Relaxed point defects in ZnGa3ON3 (Pmn21)

Each is one defect in a periodic cell, named by the atoms that it adds and removes. Nearby atoms may have rearranged, and its site needn't be the most stable one. Unless it was free, the lattice is the bulk crystal's, which may come from another functional.

One interstitial N atom (Ga36N37O12Zn12, charge +2, atomic moments summing to 0.7 μB), loosely relaxed in r2SCAN:
97
Lattice="0 0 -10.3858 9.5665 0 -5.1929 0 -11.0916 0" pbc="T T T"
O 6.384 -10.557 -13.565
N 7.982 -7.847 -13.632
N 6.379 -5.102 -13.618
N 7.976 -2.37 -13.62
Ga 6.335 -8.716 -13.339
Ga 7.974 -5.993 -12.986
Ga 6.383 -3.246 -12.984
Zn 4.788 -0.526 -12.974
Zn 7.986 -0.53 -12.976
N 6.043 -8.624 -11.311
N 3.148 -8.734 -11.043
N 1.589 -5.989 -11.029
N 7.979 -5.998 -11.019
N 4.764 -5.941 -11.048
N 3.171 -3.215 -11.047
N 6.386 -3.25 -11.029
O 4.801 -0.563 -10.932
O 8.048 -0.631 -10.945
O 1.604 -0.531 -10.939
N 6.849 -9.203 -10.617
Zn 3.197 -10.58 -10.364
Ga 1.552 -7.826 -10.377
Ga 0.005 -5.07 -10.375
Ga 6.377 -5.086 -10.371
Ga 3.153 -5.036 -10.394
Ga 8.013 -2.454 -10.352
Ga 4.768 -2.416 -10.358
Ga 1.589 -2.349 -10.351
Zn 0.016 -10.581 -10.332
Ga 4.529 -7.672 -10.324
Ga 8.316 -7.677 -10.219
Zn 6.444 -0.021 -10.085
O 3.193 -10.543 -8.354
N 1.596 -7.85 -8.433
N 4.79 -7.853 -8.443
N 8.002 -7.83 -8.365
N 0.004 -5.104 -8.425
N 3.189 -5.094 -8.447
N 6.382 -5.096 -8.43
N 1.596 -2.354 -8.437
N 4.786 -2.362 -8.444
N 7.974 -2.364 -8.439
O 0.001 -10.532 -8.312
O 6.379 -10.58 -8.221
Ga 0.007 -8.717 -7.757
Ga 3.178 -8.737 -7.764
Ga 6.386 -8.72 -7.754
Ga 1.603 -5.996 -7.788
Ga 4.785 -5.973 -7.787
Ga 7.977 -5.951 -7.751
Ga 0.01 -3.246 -7.802
Ga 3.185 -3.241 -7.794
Ga 6.378 -3.237 -7.789
Zn 1.598 -0.521 -7.764
Zn 4.722 -0.552 -7.717
Zn 8.046 -0.554 -7.709
N 3.204 -8.753 -5.86
N 4.787 -5.966 -5.852
N 0.035 -3.252 -5.852
N 0.059 -8.74 -5.831
N 6.379 -8.718 -5.821
N 9.562 -8.743 -5.813
N 1.61 -6 -5.836
N 7.976 -5.972 -5.818
N 3.197 -3.228 -5.845
N 6.383 -3.231 -5.839
O 4.78 -0.561 -5.723
O 8.002 -0.561 -5.718
O 1.614 -0.546 -5.745
Zn 6.39 -10.607 -5.251
Ga 4.758 -7.806 -5.269
Zn 0.031 -10.594 -5.167
Zn 3.199 -10.582 -5.158
Ga 1.67 -7.835 -5.191
Ga 7.989 -7.815 -5.227
Ga 0.045 -5.061 -5.192
Ga 3.194 -5.067 -5.199
Ga 6.378 -5.072 -5.185
Ga 1.612 -2.365 -5.16
Ga 4.79 -2.385 -5.147
Ga 7.977 -2.389 -5.146
N 4.725 -7.817 -3.316
N 1.587 -7.848 -3.243
N 0.003 -5.091 -3.242
N 3.18 -5.086 -3.249
N 4.788 -2.365 -3.231
N 1.593 -2.347 -3.246
O 0.003 -10.533 -3.148
O 3.205 -10.529 -3.134
Ga 3.176 -8.711 -2.58
Ga 1.597 -5.99 -2.595
Ga 4.772 -5.978 -2.625
Ga 0.013 -3.238 -2.594
Ga 3.182 -3.235 -2.612
Zn 1.61 -0.515 -2.575
Ga 0.035 -8.74 -2.52
N 0.007 -3.23 -0.645

One interstitial N atom (Ga36N37O12Zn12, charge -2, atomic moments summing to 0.8 μB), loosely relaxed in r2SCAN:
97
Lattice="0 0 -10.3858 9.5665 0 -5.1929 0 -11.0916 0" pbc="T T T"
N 7.976 -7.842 -13.681
O 6.422 -10.52 -13.621
O 9.511 -10.522 -13.607
N 6.379 -5.105 -13.639
N 7.977 -2.396 -13.641
Ga 6.385 -8.712 -12.986
Ga 9.564 -8.716 -12.976
Ga 7.977 -6.011 -13.009
Ga 6.39 -3.268 -12.983
Zn 4.899 -0.521 -12.965
Zn 7.964 -0.529 -13.024
N 3.192 -8.738 -11.062
N 6.383 -8.702 -11.085
N 9.56 -8.713 -11.068
N 4.788 -5.987 -11.052
N 7.979 -5.96 -11.067
O 7.971 -0.626 -11.057
N 1.601 -5.989 -11.045
N 3.197 -3.241 -11.031
N 6.377 -3.243 -11.034
O 4.819 -0.566 -10.976
O 1.649 -0.563 -10.899
Ga 1.588 -7.863 -10.439
Ga 4.791 -7.855 -10.404
Ga 7.969 -7.823 -10.394
Ga 3.198 -5.097 -10.393
Ga 6.383 -5.091 -10.396
Ga 4.793 -2.354 -10.359
Ga 7.979 -2.378 -10.37
Zn 3.278 -10.565 -10.326
Zn 6.485 -10.536 -10.259
Ga 1.609 -2.377 -10.335
Zn 9.418 -10.533 -10.233
N 7.869 -10.113 -8.689
O 5.567 -10.335 -8.519
N 1.593 -7.856 -8.477
N 4.783 -7.779 -8.463
N 7.985 -7.619 -8.469
N 0.009 -5.107 -8.446
N 3.174 -5.093 -8.443
N 6.358 -5.04 -8.446
N 1.578 -2.373 -8.424
N 4.746 -2.373 -8.438
N 7.988 -2.412 -8.44
O 2.968 -10.54 -8.342
Ga 6.464 -8.775 -7.878
Ga 9.481 -8.761 -7.857
Ga 3.223 -8.728 -7.805
Ga 1.599 -6.028 -7.808
Ga 4.788 -5.987 -7.808
Ga 7.982 -5.888 -7.798
Ga -0.001 -3.27 -7.79
Ga 3.167 -3.265 -7.791
Ga 6.353 -3.221 -7.801
Zn 8.027 -0.608 -7.759
Zn 4.544 -0.575 -7.72
Zn 1.458 -0.528 -7.745
N 3.19 -8.735 -5.876
N 6.392 -8.723 -5.918
N 9.552 -8.723 -5.903
N 1.6 -5.991 -5.855
N 4.786 -5.981 -5.851
N 7.975 -5.953 -5.844
N 0.015 -3.242 -5.842
N 3.189 -3.235 -5.838
N 6.374 -3.228 -5.848
O 1.547 -0.554 -5.752
O 4.744 -0.565 -5.72
O 7.986 -0.59 -5.74
Zn 6.371 -10.563 -5.269
Ga 4.794 -7.861 -5.255
Ga 7.971 -7.838 -5.258
Zn 3.113 -10.565 -5.162
Ga 1.592 -7.859 -5.214
Ga 0.008 -5.089 -5.203
Ga 3.188 -5.094 -5.201
Ga 6.373 -5.084 -5.201
Ga 1.595 -2.351 -5.159
Ga 7.981 -2.4 -5.161
Ga 4.783 -2.377 -5.147
N 4.789 -7.854 -3.293
N 1.599 -7.812 -3.268
N 3.208 -5.101 -3.251
N 0.039 -5.045 -3.254
O 3.37 -10.532 -3.17
O 0.625 -10.427 -3.217
N 1.649 -2.37 -3.24
N 4.809 -2.375 -3.236
Ga 3.174 -8.725 -2.603
Ga 1.6 -6.003 -2.619
Ga 4.791 -6.027 -2.618
Ga 3.224 -3.27 -2.599
Ga 0.05 -3.229 -2.605
Zn 1.842 -0.572 -2.513
N 0.02 -3.233 -0.653
Zn 0.026 -10.562 -0.054
Ga 0.014 -5.09 -0.009

One interstitial Zn atom (Ga36N36O12Zn13, charge +2), relaxed in r2SCAN:
97
Lattice="0 0 -10.3858 9.5665 0 -5.1929 0 -11.0916 0" pbc="T T T"
N 7.992 -7.822 -13.614
N 6.367 -5.087 -13.635
N 7.964 -2.365 -13.612
O 6.332 -10.538 -13.405
Ga 6.39 -8.64 -12.988
Ga 7.976 -5.949 -13.014
Ga 6.363 -3.238 -12.992
Zn 8.018 -0.524 -13.035
Zn 6.113 -10.66 -11.116
N 7.97 -5.907 -11.058
N 3.171 -3.261 -11.051
O 4.591 -0.626 -11.054
N 3.205 -8.729 -11.023
N 6.426 -8.735 -11.01
N 9.557 -8.705 -11.016
N 1.591 -5.997 -11.036
N 4.794 -5.994 -11.025
N 6.37 -3.19 -11.038
N 9.561 -3.188 -11.039
O 1.544 -0.552 -10.968
O 7.965 -0.455 -10.916
Zn 3.107 -10.563 -10.366
Ga 1.608 -7.829 -10.384
Ga 4.788 -7.836 -10.367
Ga 8.004 -7.683 -10.446
Ga 3.18 -5.098 -10.391
Ga 6.36 -5.043 -10.391
Ga 1.583 -2.387 -10.384
Ga 4.745 -2.403 -10.359
Zn 0.004 -10.56 -10.335
Ga 7.966 -2.337 -10.349
Zn 7.733 -9.962 -9.493
N 7.954 -7.907 -8.456
N 1.591 -2.364 -8.469
O 3.214 -10.516 -8.353
O 9.456 -10.509 -8.414
N 1.598 -7.841 -8.434
N 4.779 -7.838 -8.422
N 0.007 -5.08 -8.447
N 3.187 -5.093 -8.443
N 6.374 -5.1 -8.445
N 9.559 -5.106 -8.447
N 4.78 -2.353 -8.448
N 7.967 -2.363 -8.438
O 0.026 -10.521 -8.303
O 6.421 -10.509 -8.175
Ga 0.014 -8.687 -7.762
Ga 3.185 -8.697 -7.753
Ga 1.596 -5.985 -7.796
Ga 4.772 -5.981 -7.79
Ga 7.965 -5.984 -7.795
Ga 6.369 -3.253 -7.805
Ga 9.561 -3.259 -7.802
Ga 0.006 -3.235 -7.8
Ga 3.182 -3.244 -7.814
Zn 1.653 -0.534 -7.844
Zn 4.789 -0.517 -7.796
Ga 6.312 -8.652 -7.631
Zn 7.953 -0.642 -7.572
N 3.189 -3.249 -5.865
N 6.383 -3.239 -5.856
N 9.552 -3.24 -5.855
N 3.185 -8.708 -5.837
N 1.583 -5.974 -5.842
N 4.781 -5.985 -5.84
N 7.971 -5.994 -5.85
O 1.712 -0.594 -5.81
N 6.374 -8.712 -5.743
O 4.811 -0.553 -5.746
O 7.965 -0.548 -5.624
Zn 0.268 -10.578 -5.365
Zn 3.247 -10.548 -5.209
Ga 1.61 -7.807 -5.186
Ga 4.764 -7.81 -5.17
Ga 7.99 -7.818 -5.179
Ga 3.19 -5.085 -5.201
Ga 6.373 -5.085 -5.203
Ga 0.012 -5.036 -5.201
Ga 1.617 -2.396 -5.166
Ga 4.781 -2.396 -5.198
Zn 6.359 -10.568 -5.13
Ga 7.967 -2.41 -5.135
N 3.18 -5.103 -3.25
N 1.581 -2.356 -3.254
N 4.766 -2.399 -3.285
O 3.099 -10.507 -3.186
N 1.594 -7.842 -3.24
N 4.773 -7.839 -3.224
Zn 4.609 -0.571 -2.742
Ga 3.183 -8.699 -2.552
Ga 1.594 -5.99 -2.596
Ga 4.776 -5.982 -2.592
Ga 3.173 -3.261 -2.613
Zn 1.536 -0.519 -2.598
Ga 0.034 -8.68 -2.524
N 0.005 -8.729 -0.626
Ga 0.005 -5.086 -0.014

One interstitial Ga atom (Ga37N36O12Zn12, charge +3), loosely relaxed in r2SCAN:
97
Lattice="0 0 -10.3858 9.5665 0 -5.1929 0 -11.0916 0" pbc="T T T"
N 7.991 -7.821 -13.602
N 6.364 -5.084 -13.638
N 7.962 -2.358 -13.601
O 6.323 -10.547 -13.372
Ga 6.399 -8.643 -12.972
Ga 4.777 -5.983 -12.975
Ga 7.975 -5.933 -13.029
Ga 6.357 -3.234 -12.991
Zn 8.023 -0.52 -13.047
Zn 6.064 -10.694 -11.186
N 7.967 -5.865 -11.071
N 3.168 -3.273 -11.054
O 4.546 -0.64 -11.067
N 6.467 -8.776 -10.955
N 3.212 -8.732 -11.017
N 9.531 -8.71 -10.994
N 1.59 -6.004 -11.033
N 4.802 -6.008 -11.022
N 6.368 -3.171 -11.037
N 9.557 -3.165 -11.038
O 1.528 -0.555 -10.981
O 7.947 -0.375 -10.827
Ga 8.015 -7.611 -10.463
Zn 3.088 -10.563 -10.364
Ga 1.612 -7.831 -10.375
Ga 3.181 -5.107 -10.39
Ga 6.348 -5.026 -10.392
Ga 1.582 -2.395 -10.388
Ga 4.733 -2.407 -10.36
Zn 0.005 -10.565 -10.321
Ga 4.79 -7.844 -10.348
Ga 7.962 -2.326 -10.336
Ga 7.756 -9.892 -9.537
O 9.372 -10.478 -8.477
N 7.951 -7.96 -8.486
N 1.594 -2.367 -8.475
O 3.233 -10.514 -8.354
N 1.594 -7.844 -8.423
N 4.777 -7.842 -8.41
N 0.009 -5.075 -8.45
N 3.187 -5.096 -8.443
N 6.371 -5.109 -8.447
N 9.557 -5.114 -8.45
N 4.784 -2.356 -8.45
N 7.965 -2.366 -8.431
O 0.03 -10.523 -8.279
O 6.482 -10.485 -8.27
Zn 1.676 -0.542 -7.861
Ga 0.012 -8.685 -7.758
Ga 1.594 -5.982 -7.795
Ga 4.766 -5.981 -7.783
Ga 7.962 -5.97 -7.792
Ga 6.368 -3.259 -7.801
Ga 9.558 -3.265 -7.797
Ga 0.008 -3.23 -7.801
Ga 3.182 -3.248 -7.815
Zn 4.803 -0.518 -7.818
Ga 3.181 -8.698 -7.745
Ga 6.298 -8.645 -7.613
Zn 7.955 -0.661 -7.549
N 7.97 -6.008 -5.853
N 3.19 -3.255 -5.867
N 6.387 -3.245 -5.856
N 9.549 -3.244 -5.854
N 3.181 -8.706 -5.828
N 1.576 -5.975 -5.841
N 4.782 -5.995 -5.836
O 1.755 -0.604 -5.825
O 4.836 -0.554 -5.773
N 6.373 -8.727 -5.735
O 7.963 -0.548 -5.614
Zn 0.35 -10.571 -5.4
Zn 3.283 -10.547 -5.221
Ga 1.613 -7.8 -5.173
Ga 4.765 -7.812 -5.155
Ga 7.989 -7.825 -5.171
Ga 3.191 -5.089 -5.2
Ga 6.37 -5.088 -5.205
Ga 0.019 -5.016 -5.203
Ga 1.624 -2.398 -5.168
Ga 4.785 -2.4 -5.209
Zn 6.361 -10.578 -5.11
Ga 7.967 -2.418 -5.128
N 3.179 -5.111 -3.25
N 1.576 -2.361 -3.256
N 4.761 -2.405 -3.297
O 3.07 -10.504 -3.198
N 1.596 -7.844 -3.232
N 4.782 -7.85 -3.203
Zn 4.557 -0.591 -2.757
Ga 1.596 -5.989 -2.591
Ga 3.172 -3.271 -2.614
Zn 1.532 -0.532 -2.6
Ga 0.046 -8.669 -2.507
Ga 3.183 -8.701 -2.544
N 0.006 -8.738 -0.618
Ga 0.007 -5.088 -0.014

One interstitial Ga atom (Ga37N36O12Zn12, charge +1), loosely relaxed in r2SCAN:
97
Lattice="0 0 -10.3858 9.5665 0 -5.1929 0 -11.0916 0" pbc="T T T"
O 6.379 -10.547 -13.557
N 8.003 -7.851 -13.644
N 6.381 -5.137 -13.644
N 7.98 -2.444 -13.636
Zn 8.016 -0.548 -13.177
Ga 6.383 -8.691 -13.044
Ga 7.986 -6.015 -12.994
Ga 6.382 -3.296 -13.002
O 4.597 -0.62 -11.2
O 8.157 -0.619 -11.193
N 6.38 -8.726 -11.118
N 1.594 -6.004 -11.056
N 3.16 -3.28 -11.051
N 3.188 -8.737 -11.036
N 4.786 -6.013 -11.045
N 7.973 -6.01 -11.042
N 6.375 -3.255 -11.047
O 1.576 -0.571 -10.964
Zn 6.367 -10.634 -10.906
Ga 4.737 -2.378 -10.478
Ga 8.016 -2.381 -10.482
Zn 3.188 -10.591 -10.417
Zn 9.565 -10.59 -10.414
Ga 4.797 -7.875 -10.415
Ga 7.961 -7.873 -10.413
Ga 1.599 -7.846 -10.411
Ga 3.19 -5.122 -10.41
Ga 6.379 -5.11 -10.414
Ga 1.582 -2.386 -10.382
Zn 0.08 -10.52 -10.337
Ga 6.384 -0.82 -9.013
N 4.812 -7.904 -8.455
N 7.946 -7.903 -8.453
N 1.601 -7.848 -8.461
N 0.015 -5.118 -8.462
N 3.215 -5.104 -8.46
N 6.378 -5.124 -8.46
N 9.544 -5.107 -8.46
N 1.606 -2.372 -8.463
N 4.833 -2.27 -8.465
N 7.922 -2.274 -8.466
O 0.038 -10.507 -8.361
O 3.146 -10.542 -8.377
Ga 0.015 -8.702 -7.751
Ga 3.184 -8.711 -7.787
Ga 1.609 -6.006 -7.813
Ga 4.788 -6.042 -7.811
Ga 7.969 -6.04 -7.811
Ga 0.024 -3.285 -7.813
Ga 3.191 -3.265 -7.826
Ga 6.378 -3.33 -7.781
Zn 1.543 -0.54 -7.782
Ga 6.38 -8.736 -7.674
O 6.381 -10.672 -7.559
Zn 4.457 -0.522 -7.462
Zn 8.31 -0.529 -7.457
N 3.19 -8.724 -5.875
N 1.595 -6.006 -5.863
N 4.776 -5.989 -5.865
N 7.98 -5.988 -5.865
N 0.031 -3.276 -5.86
N 3.195 -3.253 -5.88
N 6.379 -3.259 -5.858
N 9.565 -3.254 -5.883
N 0.004 -8.737 -5.839
N 6.379 -8.654 -5.763
O 1.611 -0.572 -5.772
O 4.706 -0.592 -5.549
O 8.055 -0.593 -5.547
Zn 6.381 -10.563 -5.273
Zn 3.108 -10.523 -5.152
Ga 1.596 -7.847 -5.217
Ga 4.761 -7.824 -5.199
Ga 7.997 -7.822 -5.198
Ga 0.003 -5.118 -5.218
Ga 3.181 -5.105 -5.223
Ga 6.378 -5.125 -5.206
Ga 1.61 -2.386 -5.187
Ga 4.78 -2.453 -5.14
Ga 7.98 -2.454 -5.141
N 1.587 -7.852 -3.267
N 4.76 -7.853 -3.259
N 3.179 -5.12 -3.27
N 1.588 -2.374 -3.268
O 0.046 -10.543 -3.181
O 3.153 -10.505 -3.175
N 4.78 -2.445 -3.248
Zn 4.739 -0.548 -2.802
Ga 0.005 -8.712 -2.59
Ga 3.18 -8.701 -2.562
Ga 1.586 -6.009 -2.621
Ga 4.777 -6.015 -2.612
Ga 0.001 -3.266 -2.638
Ga 3.172 -3.289 -2.618
Zn 1.653 -0.539 -2.589
N 0.002 -8.723 -0.677
Ga 0.007 -5.105 -0.029

One interstitial Ga atom (Ga37N36O12Zn12, charge +2, atomic moments summing to 0.8 μB), loosely relaxed in r2SCAN:
97
Lattice="0 0 -10.3858 9.5665 0 -5.1929 0 -11.0916 0" pbc="T T T"
N 7.998 -7.849 -13.651
N 6.381 -5.132 -13.641
N 7.983 -2.425 -13.62
O 6.379 -10.542 -13.494
Zn 8.018 -0.548 -13.131
Ga 6.38 -8.66 -13.031
Ga 7.99 -6.01 -13
Ga 6.382 -3.297 -13.005
N 6.38 -8.709 -11.096
N 1.59 -6.006 -11.063
N 3.143 -3.282 -11.062
O 4.687 -0.608 -11.073
O 8.067 -0.609 -11.072
Zn 6.377 -10.6 -10.982
N 3.188 -8.739 -11.04
N 4.781 -6.012 -11.049
N 7.978 -6.01 -11.047
N 6.379 -3.271 -11.046
O 1.585 -0.568 -10.959
Ga 4.725 -2.442 -10.49
Ga 8.035 -2.442 -10.488
Zn 3.174 -10.579 -10.401
Ga 4.785 -7.867 -10.408
Ga 7.973 -7.864 -10.406
Ga 1.595 -7.848 -10.412
Ga 3.181 -5.129 -10.414
Ga 6.379 -5.132 -10.411
Ga 1.574 -2.383 -10.383
Zn 0.069 -10.531 -10.329
Ga 6.379 -0.961 -9.046
N 4.8 -7.896 -8.455
N 7.957 -7.892 -8.453
N 1.598 -7.847 -8.463
N 0.015 -5.113 -8.47
N 3.218 -5.09 -8.463
N 6.379 -5.128 -8.457
N 9.543 -5.091 -8.462
N 1.612 -2.363 -8.466
N 4.865 -2.259 -8.479
N 7.896 -2.262 -8.478
O 3.139 -10.536 -8.373
O 0.018 -10.518 -8.344
O 6.381 -10.661 -7.794
Ga 0.012 -8.699 -7.756
Ga 3.178 -8.705 -7.78
Ga 1.608 -6.003 -7.819
Ga 4.784 -6.042 -7.811
Ga 7.976 -6.037 -7.809
Ga 6.38 -3.356 -7.751
Ga 0.033 -3.288 -7.825
Ga 3.186 -3.26 -7.824
Zn 1.546 -0.532 -7.782
Ga 6.38 -8.724 -7.715
Zn 4.462 -0.497 -7.476
Zn 8.302 -0.5 -7.476
N 3.187 -8.736 -5.869
N 1.601 -6.007 -5.87
N 4.782 -6 -5.867
N 7.976 -5.999 -5.865
N 0.05 -3.28 -5.871
N 3.206 -3.244 -5.882
N 9.552 -3.244 -5.882
N 0.002 -8.737 -5.845
N 6.379 -8.698 -5.799
N 6.377 -3.261 -5.839
O 1.602 -0.569 -5.769
O 4.736 -0.579 -5.574
O 8.021 -0.58 -5.574
Zn 0.012 -10.578 -5.212
Zn 6.38 -10.562 -5.223
Ga 1.598 -7.849 -5.218
Ga 4.766 -7.839 -5.21
Ga 7.99 -7.839 -5.209
Ga 0.012 -5.127 -5.22
Ga 3.188 -5.109 -5.23
Ga 6.379 -5.135 -5.199
Ga 1.618 -2.382 -5.187
Zn 3.116 -10.532 -5.138
Ga 4.782 -2.439 -5.131
Ga 7.974 -2.44 -5.134
N 1.589 -7.849 -3.269
N 4.761 -7.849 -3.268
N 3.178 -5.112 -3.279
N 1.584 -2.364 -3.271
O 0.053 -10.536 -3.183
O 3.171 -10.516 -3.153
N 4.779 -2.424 -3.232
Zn 4.738 -0.545 -2.747
Ga 0.01 -8.707 -2.585
Ga 3.181 -8.697 -2.565
Ga 1.588 -6.006 -2.628
Ga 4.773 -6.01 -2.617
Ga 0.009 -3.259 -2.632
Ga 3.165 -3.288 -2.629
Zn 1.646 -0.533 -2.587
N 0.002 -8.735 -0.673
Ga 0.003 -5.107 -0.035

O in place of one Zn atom (Ga36N36O13Zn11, charge +2), loosely relaxed in r2SCAN:
96
Lattice="0 0 -10.3858 9.5665 0 -5.1929 0 -11.0916 0" pbc="T T T"
Ga 9.565 -5.057 -15.565
N 7.972 -7.854 -13.61
N 6.381 -5.103 -13.633
N 9.564 -5.1 -13.622
N 7.972 -2.366 -13.648
O 6.371 -10.543 -13.54
Ga 4.79 -6.002 -12.983
Ga 7.971 -5.979 -12.968
Ga 6.379 -3.235 -13.003
Zn 4.78 -0.528 -12.972
Zn 7.992 -0.516 -13.021
Ga 6.364 -8.754 -12.937
Ga 9.565 -8.723 -12.911
N 3.19 -3.246 -11.051
N 6.374 -3.241 -11.05
N 3.203 -8.748 -11.033
N 6.385 -8.739 -11.026
N 1.576 -6.002 -11.036
N 4.779 -6.002 -11.029
N 7.968 -5.986 -11.02
O 1.738 -0.606 -11.035
O 7.961 -0.571 -10.964
O 4.804 -0.548 -10.952
Zn 3.179 -10.61 -10.364
Zn 6.393 -10.597 -10.376
Ga 4.818 -7.84 -10.381
Ga 7.955 -7.824 -10.41
Ga 3.209 -5.055 -10.388
Ga 6.37 -5.071 -10.391
Ga 4.784 -2.363 -10.374
Ga 7.969 -2.38 -10.376
Ga 1.588 -2.343 -10.376
Ga 1.817 -7.727 -10.303
N 1.597 -2.369 -8.457
N 4.785 -2.366 -8.455
N 7.976 -2.379 -8.46
O 6.379 -10.534 -8.355
N 1.591 -7.854 -8.429
N 4.776 -7.86 -8.434
N 7.961 -7.857 -8.412
N 3.187 -5.108 -8.44
N 6.376 -5.108 -8.438
O 3.201 -10.543 -8.348
O 0.007 -10.519 -8.129
Ga 6.357 -8.744 -7.76
Ga 1.591 -5.977 -7.778
Ga 4.783 -6.003 -7.79
Ga 7.968 -5.99 -7.795
Ga 0.002 -3.229 -7.806
Ga 3.191 -3.235 -7.811
Ga 6.377 -3.241 -7.81
Zn 1.586 -0.518 -7.825
Zn 4.792 -0.528 -7.776
Zn 7.966 -0.538 -7.784
Ga 3.2 -8.753 -7.747
N 0 -3.244 -5.854
N 3.196 -3.244 -5.857
N 6.378 -3.245 -5.857
N 9.526 -8.996 -5.785
N 0 -8.7 -5.789
N 3.183 -8.739 -5.834
N 6.367 -8.744 -5.835
N 1.599 -5.986 -5.831
N 4.788 -6.003 -5.835
N 7.986 -6.001 -5.833
O 1.609 -0.572 -5.768
O 7.833 -0.606 -5.841
O 4.77 -0.546 -5.757
O 9.526 -10.121 -5.352
Zn 0.001 -10.617 -5.3
Zn 3.178 -10.597 -5.184
Zn 6.393 -10.603 -5.171
Ga 1.612 -7.823 -5.221
Ga 4.749 -7.841 -5.191
Ga 0.001 -5.076 -5.194
Ga 3.197 -5.075 -5.2
Ga 6.354 -5.054 -5.195
Ga 1.597 -2.381 -5.186
Ga 4.784 -2.362 -5.18
Ga 7.977 -2.349 -5.179
Ga 7.763 -7.73 -5.103
N 1.596 -2.38 -3.269
N 4.783 -2.367 -3.261
O 0.003 -10.57 -3.215
O 3.189 -10.538 -3.165
N 1.615 -7.857 -3.224
N 4.791 -7.859 -3.241
N 0 -5.11 -3.237
N 3.196 -5.108 -3.244
Ga 0.006 -8.764 -2.884
Ga 3.212 -8.747 -2.571
Ga 1.599 -5.989 -2.611
Ga 0.001 -3.24 -2.613
Ga 3.191 -3.241 -2.618
Zn 1.599 -0.539 -2.588
N 0.001 -3.24 -0.659

O in place of one Zn atom (Ga36N36O13Zn11, charge -2), loosely relaxed in r2SCAN:
96
Lattice="0 0 -10.3858 9.5665 0 -5.1929 0 -11.0916 0" pbc="T T T"
O 9.499 -9.634 -15.149
N 7.955 -2.39 -13.66
N 7.933 -7.814 -13.645
N 6.367 -5.1 -13.63
O 6.364 -10.533 -13.54
Ga 9.558 -8.847 -13.206
Ga 6.383 -8.716 -12.954
Ga 7.973 -6.001 -12.98
Ga 6.366 -3.248 -13.001
Zn 7.933 -0.555 -12.996
Zn 4.764 -0.507 -12.962
N 9.562 -8.634 -11.12
N 1.605 -5.951 -11.052
O 1.74 -0.641 -11.061
N 3.2 -8.724 -11.045
N 6.384 -8.721 -11.035
N 4.783 -6.004 -11.037
N 7.96 -5.969 -11.029
N 3.21 -3.253 -11.043
N 6.362 -3.242 -11.046
O 7.892 -0.591 -10.903
O 4.776 -0.532 -10.945
Zn 3.082 -10.573 -10.382
Zn 6.363 -10.568 -10.373
Ga 4.79 -7.855 -10.396
Ga 1.657 -7.785 -10.395
Ga 7.999 -7.844 -10.413
Ga 3.201 -5.075 -10.395
Ga 6.365 -5.083 -10.394
Ga 9.565 -5.08 -10.403
Ga 7.962 -2.386 -10.359
Ga 1.599 -2.342 -10.395
Ga 4.778 -2.345 -10.369
O 9.565 -10.546 -8.452
N 1.623 -7.83 -8.461
N 1.608 -2.389 -8.467
N 7.972 -2.397 -8.453
O 6.373 -10.529 -8.359
N 4.787 -7.859 -8.442
N 7.985 -7.863 -8.432
N 0 -5.098 -8.44
N 3.193 -5.106 -8.441
N 6.369 -5.105 -8.442
N 9.565 -5.107 -8.45
N 4.786 -2.354 -8.446
O 3.204 -10.536 -8.347
Ga 9.562 -8.801 -7.751
Ga 3.181 -8.719 -7.762
Ga 6.384 -8.724 -7.766
Ga 1.589 -6.012 -7.788
Ga 4.782 -6.012 -7.797
Ga 7.972 -6.007 -7.807
Ga 3.196 -3.251 -7.811
Ga 9.565 -3.256 -7.798
Ga 0 -3.233 -7.82
Ga 6.377 -3.246 -7.796
Zn 1.632 -0.555 -7.806
Zn 4.806 -0.508 -7.76
Zn 8.009 -0.524 -7.804
O -0.001 -10.689 -7.664
N 6.368 -8.718 -5.851
N 7.956 -5.944 -5.857
N 0.001 -3.231 -5.863
N 3.201 -3.243 -5.856
O 7.819 -0.658 -5.885
N 3.178 -8.723 -5.844
N 9.565 -8.57 -5.791
N 1.601 -5.974 -5.837
N 4.78 -6.006 -5.844
N 6.351 -3.254 -5.848
O 1.674 -0.589 -5.711
O 4.794 -0.529 -5.747
Zn 0 -10.554 -5.46
Zn 3.204 -10.57 -5.178
Zn 6.515 -10.563 -5.188
Ga 4.772 -7.858 -5.204
Ga 1.562 -7.848 -5.219
Ga 7.91 -7.778 -5.195
Ga 3.197 -5.085 -5.205
Ga 6.359 -5.074 -5.199
Ga 1.604 -2.383 -5.165
Ga 4.785 -2.343 -5.176
Ga 7.966 -2.348 -5.203
N 4.776 -7.858 -3.25
N 3.192 -5.105 -3.253
N 1.589 -2.391 -3.257
N 4.774 -2.354 -3.253
O 3.19 -10.53 -3.164
N 1.576 -7.866 -3.237
Ga 3.182 -8.724 -2.575
Ga 1.591 -6.008 -2.617
Ga 4.781 -6.011 -2.605
Ga 3.184 -3.246 -2.605
Zn 1.556 -0.519 -2.598
N 0.001 -3.242 -0.657
Ga 0 -5.073 -0.009
